Relaxed structures from a DFT study of these cases:
- an antiparallel bilayer of PtSe2 in AbC AcB stacking; under a vertical pressure of 4 GPa, sites lettered from the bottom, anions in capitals
- an antiparallel bilayer of PtSe2 midway between AbC AcB and AbC BaC stacking; under a vertical pressure of 4 GPa, sites lettered from the bottom, anions in capitals
- an antiparallel bilayer of PtSe2 in AbC CbA stacking; under a vertical pressure of 4 GPa, sites lettered from the bottom, anions in capitals
- an antiparallel bilayer of PtSe2 sliding from AbC AcB to AbC BaC stacking; under a vertical pressure of 4 GPa, sites lettered from the bottom, anions in capitals
- an antiparallel bilayer of PtSe2 with its upper layer shifted 1/6 of the cell's long diagonal from AbC CbA stacking; under a vertical pressure of 4 GPa, sites lettered from the bottom, anions in capitals
- an antiparallel bilayer of PtSe2 with its upper layer shifted 5/12 of the cell's long diagonal from AbC CbA stacking; under a vertical pressure of 4 GPa, sites lettered from the bottom, anions in capitals

They can include metastable forms, forms that only their symmetry keeps from distorting, and reference structures, such as a clean host or a free molecule. Many lattices were held, and may come from another functional.

A free-standing sheet (2 Pt and 4 Se atoms), relaxed in r2SCAN+rVV10 under a vertical pressure of 4 GPa:
6
Lattice="3.1932 -1.8436 0 3.1932 1.8436 0 0 0 23" pbc="T T F"
Se 0 0 7.199
Pt 2.129 0 8.505
Se 4.258 0 9.814
Se 4.258 0 13.186
Pt 2.129 0 14.495
Se 0 0 15.801

A free-standing sheet (2 Pt and 4 Se atoms), relaxed in r2SCAN+rVV10 with the layers' lateral shift held under a vertical pressure of 4 GPa:
6
Lattice="3.1932 -1.8436 0 3.1932 1.8436 0 0 0 23" pbc="T T F"
Se 0.005 0 7.378
Pt 2.137 0 8.686
Se 4.244 0 9.992
Se 5.335 0 13.008
Pt 3.187 0 14.315
Se 1.057 0 15.622

A free-standing sheet (2 Pt and 4 Se atoms), relaxed in r2SCAN+rVV10 under a vertical pressure of 4 GPa:
6
Lattice="3.1932 -1.8436 0 3.1932 1.8436 0 0 0 23" pbc="T T F"
Se 0 0 7.596
Pt 2.129 0 8.905
Se 4.258 0 10.205
Se 0 0 12.789
Pt 4.258 0 14.099
Se 2.129 0 15.406

A free-standing sheet (2 Pt and 4 Se atoms), relaxed in r2SCAN+rVV10 with the layers' lateral shift held under a vertical pressure of 4 GPa:
6
Lattice="3.1932 -1.8436 0 3.1932 1.8436 0 0 0 23" pbc="T T F"
Se 0 0 7.568
Pt 2.124 0 8.878
Se 4.262 0 10.179
Se 0.528 0 12.817
Pt 4.79 0 14.125
Se 2.665 0 15.433

A free-standing sheet (2 Pt and 4 Se atoms), relaxed in r2SCAN+rVV10 with the layers' lateral shift held under a vertical pressure of 4 GPa:
6
Lattice="3.1932 -1.8436 0 3.1932 1.8436 0 0 0 23" pbc="T T F"
Se 0.003 0 7.541
Pt 2.125 0 8.85
Se 4.258 0 10.155
Se 1.065 0 12.845
Pt 5.319 0 14.15
Se 3.196 0 15.459

A free-standing sheet (2 Pt and 4 Se atoms), relaxed in rev-vdW-DF2 under a vertical pressure of 4 GPa:
6
Lattice="3.2153 -1.8564 0 3.2153 1.8564 0 0 0 23" pbc="T T F"
Se 0 0 7.231
Pt 2.144 0 8.54
Se 4.287 0 9.851
Se 4.287 0 13.149
Pt 2.144 0 14.46
Se 0 0 15.769

A free-standing sheet (2 Pt and 4 Se atoms), relaxed in rev-vdW-DF2 with the layers' lateral shift held under a vertical pressure of 4 GPa:
6
Lattice="3.2153 -1.8564 0 3.2153 1.8564 0 0 0 23" pbc="T T F"
Se 0.005 0 7.424
Pt 2.154 0 8.735
Se 4.272 0 10.043
Se 5.375 0 12.956
Pt 3.208 0 14.266
Se 1.063 0 15.576

A free-standing sheet (2 Pt and 4 Se atoms), relaxed in rev-vdW-DF2 under a vertical pressure of 4 GPa:
6
Lattice="3.2153 -1.8564 0 3.2153 1.8564 0 0 0 23" pbc="T T F"
Se 0 0 7.645
Pt 2.144 0 8.957
Se 4.287 0 10.261
Se 0 0 12.731
Pt 4.287 0 14.048
Se 2.144 0 15.358

A free-standing sheet (2 Pt and 4 Se atoms), relaxed in rev-vdW-DF2 with the layers' lateral shift held under a vertical pressure of 4 GPa:
6
Lattice="3.2153 -1.8564 0 3.2153 1.8564 0 0 0 23" pbc="T T F"
Se 0.001 0 7.616
Pt 2.139 0 8.928
Se 4.291 0 10.233
Se 0.53 0 12.762
Pt 4.823 0 14.075
Se 2.685 0 15.387

A free-standing sheet (2 Pt and 4 Se atoms), relaxed in rev-vdW-DF2 with the layers' lateral shift held under a vertical pressure of 4 GPa:
6
Lattice="3.2153 -1.8564 0 3.2153 1.8564 0 0 0 23" pbc="T T F"
Se 0.005 0 7.589
Pt 2.14 0 8.901
Se 4.286 0 10.21
Se 1.071 0 12.79
Pt 5.355 0 14.099
Se 3.22 0 15.411

A free-standing sheet (2 Pt and 4 Se atoms), relaxed in optB86b-vdW under a vertical pressure of 4 GPa:
6
Lattice="3.2127 -1.8549 0 3.2127 1.8549 0 0 0 23" pbc="T T F"
Se 0 0 7.229
Pt 2.142 0 8.538
Se 4.284 0 9.851
Se 4.284 0 13.149
Pt 2.142 0 14.462
Se 0 0 15.771

A free-standing sheet (2 Pt and 4 Se atoms), relaxed in optB86b-vdW with the layers' lateral shift held under a vertical pressure of 4 GPa:
6
Lattice="3.2127 -1.8549 0 3.2127 1.8549 0 0 0 23" pbc="T T F"
Se 0.005 0 7.42
Pt 2.152 0 8.732
Se 4.269 0 10.041
Se 5.37 0 12.958
Pt 3.206 0 14.269
Se 1.062 0 15.58

A free-standing sheet (2 Pt and 4 Se atoms), relaxed in optB86b-vdW under a vertical pressure of 4 GPa:
6
Lattice="3.2127 -1.8549 0 3.2127 1.8549 0 0 0 23" pbc="T T F"
Se 0 0 7.643
Pt 2.142 0 8.955
Se 4.284 0 10.26
Se 0 0 12.732
Pt 4.284 0 14.05
Se 2.142 0 15.361

A free-standing sheet (2 Pt and 4 Se atoms), relaxed in optB86b-vdW with the layers' lateral shift held under a vertical pressure of 4 GPa:
6
Lattice="3.2127 -1.8549 0 3.2127 1.8549 0 0 0 23" pbc="T T F"
Se 0.001 0 7.613
Pt 2.137 0 8.925
Se 4.288 0 10.232
Se 0.53 0 12.763
Pt 4.819 0 14.077
Se 2.683 0 15.39

A free-standing sheet (2 Pt and 4 Se atoms), relaxed in optB86b-vdW with the layers' lateral shift held under a vertical pressure of 4 GPa:
6
Lattice="3.2127 -1.8549 0 3.2127 1.8549 0 0 0 23" pbc="T T F"
Se 0.005 0 7.585
Pt 2.138 0 8.898
Se 4.282 0 10.208
Se 1.07 0 12.792
Pt 5.351 0 14.102
Se 3.217 0 15.415

A free-standing sheet (2 Pt and 4 Se atoms), relaxed in LDA under a vertical pressure of 4 GPa:
6
Lattice="3.1857 -1.8393 0 3.1857 1.8393 0 0 0 23" pbc="T T F"
Se 0 0 7.317
Pt 2.124 0 8.593
Se 4.248 0 9.873
Se 4.248 0 13.127
Pt 2.124 0 14.407
Se 0 0 15.683

A free-standing sheet (2 Pt and 4 Se atoms), relaxed in LDA with the layers' lateral shift held under a vertical pressure of 4 GPa:
6
Lattice="3.1857 -1.8393 0 3.1857 1.8393 0 0 0 23" pbc="T T F"
Se 0.004 0 7.526
Pt 2.134 0 8.805
Se 4.233 0 10.08
Se 5.325 0 12.918
Pt 3.178 0 14.196
Se 1.054 0 15.475

A free-standing sheet (2 Pt and 4 Se atoms), relaxed in LDA under a vertical pressure of 4 GPa:
6
Lattice="3.1857 -1.8393 0 3.1857 1.8393 0 0 0 23" pbc="T T F"
Se 0 0 7.75
Pt 2.124 0 9.028
Se 4.248 0 10.304
Se 0 0 12.688
Pt 4.248 0 13.976
Se 2.124 0 15.254

A free-standing sheet (2 Pt and 4 Se atoms), relaxed in LDA with the layers' lateral shift held under a vertical pressure of 4 GPa:
6
Lattice="3.1857 -1.8393 0 3.1857 1.8393 0 0 0 23" pbc="T T F"
Se 0.001 0 7.721
Pt 2.119 0 9
Se 4.251 0 10.276
Se 0.525 0 12.718
Pt 4.779 0 14.003
Se 2.661 0 15.282

A free-standing sheet (2 Pt and 4 Se atoms), relaxed in LDA with the layers' lateral shift held under a vertical pressure of 4 GPa:
6
Lattice="3.1857 -1.8393 0 3.1857 1.8393 0 0 0 23" pbc="T T F"
Se 0.005 0 7.694
Pt 2.12 0 8.974
Se 4.246 0 10.253
Se 1.06 0 12.747
Pt 5.306 0 14.026
Se 3.191 0 15.306

A free-standing sheet (2 Pt and 4 Se atoms), relaxed in r2SCAN+rVV10 with the layers' lateral shift held under a vertical pressure of 4 GPa:
6
Lattice="3.1932 -1.8436 0 3.1932 1.8436 0 0 0 23" pbc="T T F"
Se 3.196 1.837 7.475
Pt 2.126 -0.007 8.783
Se 4.258 0.013 10.088
Se 1.065 0.448 12.912
Pt 5.319 0.468 14.217
Se 3.196 0.467 15.525
